Relaxed structures: monolayer HfS2 on CoSi2(111)

The learned potential PET-MAD placed the sheet on the contact. DFT then relaxed the sheet and the contact's outer planes.

The sheet on a slab of the contact (Co3HfS2Si6), relaxed in r2SCAN+rVV10:
12
Lattice="3.6332 0 0 -1.8166 3.1465 0 0 0 27.3756" pbc="T T F"
Si 0 2.098 6.853
Co 0 0 7.61
Si 1.817 1.049 8.499
Si 0 0 9.926
Co 1.817 1.049 10.821
Si 0 2.098 11.737
Si 1.817 1.049 13.156
Co 0.001 2.098 14.044
Si 0.001 0 14.877
S -1.81 3.143 17.573
Hf 0.006 2.094 19.05
S 1.823 1.046 20.468

The sheet on a slab of the contact (Co4HfS2Si8), relaxed in r2SCAN+rVV10:
15
Lattice="3.6332 0 0 -1.8166 3.1465 0 0 0 30.6218" pbc="T T F"
Si 1.817 1.049 6.978
Co 0 2.098 7.725
Si 0 0 8.583
Si 0 2.098 10.037
Co 0 0 10.894
Si 1.817 1.049 11.732
Si 0 0 13.203
Co 1.817 1.049 14.034
Si 0 2.098 14.896
Si 1.818 1.047 16.358
Co 0.002 2.096 17.191
Si -1.814 3.145 18.033
S 0.021 0.003 20.587
Hf 0.022 2.101 22.078
S 1.838 1.052 23.49
